Relaxed structures from a DFT study of a free-standing (100) film of 8 cation layers cut from anatase (I41/amd) TiO2; bare

They can include metastable forms, forms that only their symmetry keeps from distorting, and reference structures, such as a clean host or a free molecule. Many lattices were held, and may come from another functional. Learned potentials proposed many of the starting structures, and made any amorphous part.

A film (32 O and 16 Ti atoms), relaxed in r2SCAN+rVV10:
48
Lattice="3.7747 0 0 0 9.5298 0 0 0 27.6" pbc="T T F"
O 1.887 0.367 6.991
O 0 2.014 6.99
O 1.887 4.223 7.177
O 3.774 7.688 7.178
Ti 1.887 2.414 7.326
Ti 0 9.497 7.327
Ti 1.887 4.759 8.939
Ti 0 7.152 8.94
O 0 5.171 9.014
O 1.887 6.741 9.016
O 1.887 2.676 9.093
O 0 9.237 9.094
O 1.888 4.329 10.934
O 0 7.585 10.936
O 1.888 0.394 11.01
O 0 1.99 11.01
Ti 0 0.007 11.054
Ti 1.887 2.377 11.054
Ti 1.888 4.765 12.78
O 0 5.168 12.817
O 1.888 6.746 12.82
Ti 0 7.15 12.782
O 1.888 2.779 12.882
O 0 9.136 12.882
O 1.888 4.372 14.717
O 0.001 7.544 14.718
Ti 0.001 0.001 14.819
O 1.888 0.404 14.782
O 0 1.982 14.781
Ti 1.888 2.385 14.818
Ti 1.888 4.773 16.545
Ti 0.001 7.142 16.546
O 0.001 5.159 16.589
O 1.888 6.756 16.59
O 1.888 2.82 16.664
O 0.001 9.094 16.665
O 1.889 4.473 18.506
O 0.001 7.442 18.507
O 1.888 0.408 18.585
O 0.001 1.977 18.584
Ti 1.888 2.389 18.66
Ti 0.001 9.525 18.661
Ti 1.889 4.734 20.273
Ti 0.001 7.18 20.274
O 1.888 2.925 20.422
O 0.001 8.99 20.423
O 0.001 5.134 20.608
O 1.889 6.781 20.61
